Relaxed structures from a DFT study of these cases:
- Ge in place of one Si atom in the top plane of the Ni/Si-terminated NiSi(010) surface; axes b < a < c
- Ge in place of one Si atom 1.6 Å below the Ni/Si-terminated NiSi(010) surface; axes b < a < c
- Ge in place of one Si atom 3.3 Å below the Ni/Si-terminated NiSi(010) surface; axes b < a < c
- Ge in place of one Si atom 5.0 Å below the Ni/Si-terminated NiSi(010) surface; axes b < a < c

They can include metastable forms, forms that only their symmetry keeps from distorting, and reference structures, such as a clean host or a free molecule. Many lattices were held, and may come from another functional. Learned potentials proposed many of the starting structures, and made any amorphous part.

A slab (1 Ge, 28 Ni and 27 Si atoms), relaxed in rev-vdW-DF2 with the first 16 atoms held:
56
Lattice="7.6088 0 0 -0.6272 7.5829 0 0 0 23.6" pbc="T T F"
Ni 6.301 1.15 5.5
Ni 0.941 2.583 5.5
Si 3.208 2.787 5.5
Si 6.317 3.427 5.5
Ni 2.183 4.942 5.5
Ni 4.431 6.374 5.5
Si 6.699 6.578 5.5
Si 2.199 7.218 5.5
Si 4.782 0.365 7.181
Si 0.283 1.005 7.181
Ni 2.55 1.209 7.181
Ni 4.799 2.641 7.181
Si 0.664 4.156 7.181
Si 3.774 4.796 7.181
Ni 6.041 5 7.181
Ni 0.681 6.433 7.181
Si 3.196 2.789 8.838
Si 6.323 3.414 8.835
Si 6.686 6.584 8.835
Si 2.205 7.207 8.836
Ni 6.291 1.141 8.87
Ni 0.932 2.572 8.87
Ni 2.174 4.931 8.875
Ni 4.422 6.364 8.87
Si 4.761 0.37 10.52
Si 0.289 0.986 10.523
Ni 2.556 1.208 10.52
Ni 4.799 2.648 10.52
Si 0.643 4.155 10.526
Si 3.783 4.772 10.521
Ni 6.05 5 10.515
Ni 0.68 6.438 10.513
Ni 6.292 1.144 12.168
Ni 0.928 2.571 12.187
Si 3.192 2.787 12.201
Si 6.316 3.417 12.204
Ni 2.179 4.932 12.162
Ni 4.428 6.367 12.162
Si 6.693 6.586 12.2
Si 2.21 7.207 12.197
Ni 6.049 5.005 13.841
Ni 0.686 6.443 13.841
Si 4.808 0.367 13.871
Si 0.277 0.963 13.878
Ni 2.556 1.187 13.864
Ni 4.779 2.645 13.853
Si 0.653 4.178 13.856
Si 3.787 4.811 13.866
Ni 6.279 1.141 15.418
Ni 0.91 2.555 15.378
Ni 2.153 4.921 15.402
Ni 4.407 6.36 15.423
Si 3.161 2.86 15.478
Si 6.381 3.412 15.479
Si 2.28 7.185 15.495
Ge 6.761 6.584 15.772

A slab (1 Ge, 28 Ni and 27 Si atoms), relaxed in rev-vdW-DF2 with the first 16 atoms held:
56
Lattice="7.6088 0 0 -0.6272 7.5829 0 0 0 23.6" pbc="T T F"
Ni 6.301 1.15 5.5
Ni 0.941 2.583 5.5
Si 3.208 2.787 5.5
Si 6.317 3.427 5.5
Ni 2.183 4.942 5.5
Ni 4.431 6.374 5.5
Si 6.699 6.578 5.5
Si 2.199 7.218 5.5
Si 4.782 0.365 7.181
Si 0.283 1.005 7.181
Ni 2.55 1.209 7.181
Ni 4.799 2.641 7.181
Si 0.664 4.156 7.181
Si 3.774 4.796 7.181
Ni 6.041 5 7.181
Ni 0.681 6.433 7.181
Si 3.198 2.788 8.838
Si 6.323 3.413 8.835
Si 6.685 6.584 8.834
Si 2.205 7.209 8.839
Ni 6.291 1.141 8.872
Ni 0.934 2.574 8.871
Ni 2.174 4.932 8.871
Ni 4.421 6.363 8.874
Si 4.756 0.37 10.523
Si 0.299 0.985 10.515
Ni 2.56 1.214 10.527
Ni 4.798 2.648 10.526
Si 0.642 4.159 10.523
Si 3.775 4.763 10.521
Ni 6.048 4.998 10.51
Ni 0.68 6.437 10.513
Ni 6.316 1.154 12.141
Ni 4.423 6.34 12.134
Ni 0.934 2.581 12.18
Si 3.2 2.787 12.224
Si 6.317 3.427 12.206
Ni 2.173 4.931 12.179
Si 6.687 6.581 12.197
Si 2.184 7.205 12.203
Ge 4.827 0.362 13.903
Si 0.273 1.014 13.883
Ni 2.529 1.193 13.884
Ni 4.792 2.691 13.89
Si 0.657 4.164 13.875
Si 3.778 4.824 13.88
Ni 6.048 5.002 13.87
Ni 0.659 6.441 13.875
Ni 0.912 2.574 15.432
Ni 2.149 4.915 15.425
Ni 6.336 1.153 15.499
Si 3.161 2.862 15.503
Si 6.388 3.434 15.546
Ni 4.409 6.298 15.511
Si 6.669 6.641 15.546
Si 2.244 7.176 15.542

A slab (1 Ge, 28 Ni and 27 Si atoms), relaxed in rev-vdW-DF2 with the first 16 atoms held:
56
Lattice="7.6088 0 0 -0.6272 7.5829 0 0 0 23.6" pbc="T T F"
Ni 6.301 1.15 5.5
Ni 0.941 2.583 5.5
Si 3.208 2.787 5.5
Si 6.317 3.427 5.5
Ni 2.183 4.942 5.5
Ni 4.431 6.374 5.5
Si 6.699 6.578 5.5
Si 2.199 7.218 5.5
Si 4.782 0.365 7.181
Si 0.283 1.005 7.181
Ni 2.55 1.209 7.181
Ni 4.799 2.641 7.181
Si 0.664 4.156 7.181
Si 3.774 4.796 7.181
Ni 6.041 5 7.181
Ni 0.681 6.433 7.181
Si 3.185 2.782 8.831
Si 6.323 3.411 8.832
Si 2.194 7.214 8.849
Ni 6.294 1.134 8.873
Ni 0.927 2.573 8.88
Ni 2.166 4.938 8.861
Ni 4.426 6.364 8.868
Si 6.704 6.578 8.852
Si 4.752 0.359 10.524
Si 0.295 0.998 10.53
Ni 2.565 1.214 10.546
Ni 4.78 2.636 10.495
Si 0.643 4.192 10.517
Si 3.762 4.737 10.492
Ni 6.047 4.985 10.501
Ni 0.699 6.47 10.565
Ni 6.271 1.161 12.119
Ni 0.941 2.608 12.135
Ni 4.41 6.269 12.054
Si 6.248 3.405 12.196
Ni 2.178 4.938 12.17
Si 6.632 6.643 12.167
Si 3.238 2.793 12.259
Si 2.324 7.243 12.288
Si 0.571 4.225 13.735
Si 0.22 1.05 13.833
Ni 5.984 5.075 13.792
Ni 0.593 6.496 13.828
Ni 2.521 1.231 13.866
Ni 4.792 2.689 13.953
Si 3.751 5.004 13.956
Ni 4.354 7.53 14.116
Si 2.409 7.039 15.236
Ni 0.835 2.659 15.304
Ni 1.996 4.903 15.329
Si 6.307 6.766 15.315
Si 3.045 2.955 15.438
Si 6.405 3.612 15.545
Ni 6.386 1.353 15.563
Ge 4.28 1.149 16.504

A slab (1 Ge, 28 Ni and 27 Si atoms), relaxed in rev-vdW-DF2 with the first 16 atoms held:
56
Lattice="7.6088 0 0 -0.6272 7.5829 0 0 0 23.6" pbc="T T F"
Ni 6.301 1.15 5.5
Ni 0.941 2.583 5.5
Si 3.208 2.787 5.5
Si 6.317 3.427 5.5
Ni 2.183 4.942 5.5
Ni 4.431 6.374 5.5
Si 6.699 6.578 5.5
Si 2.199 7.218 5.5
Si 4.782 0.365 7.181
Si 0.283 1.005 7.181
Ni 2.55 1.209 7.181
Ni 4.799 2.641 7.181
Si 0.664 4.156 7.181
Si 3.774 4.796 7.181
Ni 6.041 5 7.181
Ni 0.681 6.433 7.181
Si 3.196 2.793 8.838
Si 6.329 3.42 8.834
Si 6.688 6.582 8.838
Si 2.205 7.197 8.83
Ni 6.294 1.14 8.865
Ni 0.93 2.574 8.879
Ni 2.171 4.928 8.879
Ni 4.425 6.365 8.871
Si 4.762 0.37 10.524
Si 0.276 0.982 10.527
Ni 2.545 1.183 10.487
Ni 4.827 2.651 10.486
Si 0.639 4.162 10.536
Si 3.784 4.792 10.522
Ni 6.049 5.005 10.529
Ni 0.673 6.44 10.526
Ni 6.286 1.139 12.192
Ni 0.888 2.57 12.184
Ge 3.205 2.753 12.227
Si 6.302 3.417 12.22
Ni 2.17 4.965 12.179
Ni 4.42 6.375 12.188
Si 6.688 6.581 12.218
Si 2.194 7.226 12.221
Si 4.794 0.368 13.91
Si 0.28 1.003 13.897
Ni 2.552 1.163 13.944
Ni 4.817 2.651 13.946
Si 0.665 4.164 13.877
Si 3.78 4.825 13.902
Ni 6.048 4.994 13.882
Ni 0.662 6.436 13.882
Ni 0.922 2.564 15.433
Ni 2.153 4.912 15.44
Ni 6.293 1.124 15.459
Si 3.171 2.862 15.538
Si 6.407 3.409 15.541
Ni 4.418 6.353 15.462
Si 6.675 6.639 15.544
Si 2.269 7.166 15.557

A slab (1 Ge, 28 Ni and 27 Si atoms), relaxed in rev-vdW-DF2 with the first 16 atoms held:
56
Lattice="7.6088 0 0 -0.6272 7.5829 0 0 0 23.6" pbc="T T F"
Ni 6.301 1.15 5.5
Ni 0.941 2.583 5.5
Si 3.208 2.787 5.5
Si 6.317 3.427 5.5
Ni 2.183 4.942 5.5
Ni 4.431 6.374 5.5
Si 6.699 6.578 5.5
Si 2.199 7.218 5.5
Si 4.782 0.365 7.181
Si 0.283 1.005 7.181
Ni 2.55 1.209 7.181
Ni 4.799 2.641 7.181
Si 0.664 4.156 7.181
Si 3.774 4.796 7.181
Ni 6.041 5 7.181
Ni 0.681 6.433 7.181
Ni 0.931 2.547 8.842
Si 3.196 2.789 8.842
Si 6.301 3.415 8.838
Ni 2.197 4.946 8.846
Si 6.686 6.582 8.848
Si 2.201 7.219 8.843
Ni 6.289 1.141 8.881
Ni 4.421 6.374 8.881
Si 4.761 0.372 10.539
Si 0.285 1.001 10.541
Ni 2.558 1.217 10.539
Ni 4.791 2.652 10.538
Ge 0.674 4.157 10.547
Si 3.763 4.786 10.544
Ni 6.016 5.007 10.537
Ni 0.681 6.484 10.536
Ni 6.29 1.143 12.197
Ni 0.932 2.546 12.249
Si 3.197 2.787 12.238
Si 6.296 3.416 12.238
Ni 2.203 4.949 12.246
Ni 4.423 6.378 12.197
Si 6.688 6.584 12.22
Si 2.201 7.223 12.233
Si 4.788 0.371 13.903
Si 0.281 0.996 13.91
Ni 2.556 1.195 13.909
Ni 4.785 2.646 13.903
Si 0.659 4.165 13.906
Si 3.794 4.804 13.914
Ni 6.052 4.997 13.892
Ni 0.667 6.441 13.893
Ni 0.914 2.56 15.447
Ni 2.161 4.921 15.445
Ni 6.278 1.127 15.457
Si 3.165 2.858 15.535
Si 6.384 3.4 15.542
Ni 4.415 6.357 15.457
Si 2.273 7.186 15.539
Si 6.669 6.645 15.551
